Relaxed structures from a DFT study of gaseous Au(CNMe); name: (methyl isocyanide)gold

They can include metastable forms and fragments. An ion may have rearranged or come apart. Learned potentials proposed many of the starting structures.

The neutral form of Au(CNMe) (1 Au, 2 C, 3 H and 1 N atoms, doublet), relaxed in ωB97X-D3(BJ):
7
pbc="F F F"
Au -0.997 -1.982 2.778
C -0.415 -0.839 1.173
N -0.095 -0.193 0.269
C 0.302 0.603 -0.845
H 1.36 0.847 -0.752
H -0.287 1.52 -0.858
H 0.132 0.043 -1.764

The cation of Au(CNMe) (1 Au, 2 C, 3 H and 1 N atoms, charge +1, singlet), relaxed in ωB97X-D3(BJ):
7
pbc="F F F"
Au 0.353 -3.434 0.294
C 0.153 -1.49 0.127
N 0.036 -0.357 0.03
C -0.109 1.067 -0.091
H -0.352 1.297 -1.128
H 0.833 1.532 0.195
H -0.913 1.385 0.572

The anion of Au(CNMe) (1 Au, 2 C, 3 H and 1 N atoms, charge -1, singlet), relaxed in ωB97X-D3(BJ):
7
pbc="F F F"
Au -0.615 -1.818 2.734
C 0.484 1.448 -2.193
N 0.274 0.82 -1.239
C 0.015 0.041 -0.058
H -1.033 0.116 0.221
H 0.622 0.399 0.771
H 0.253 -1.005 -0.236
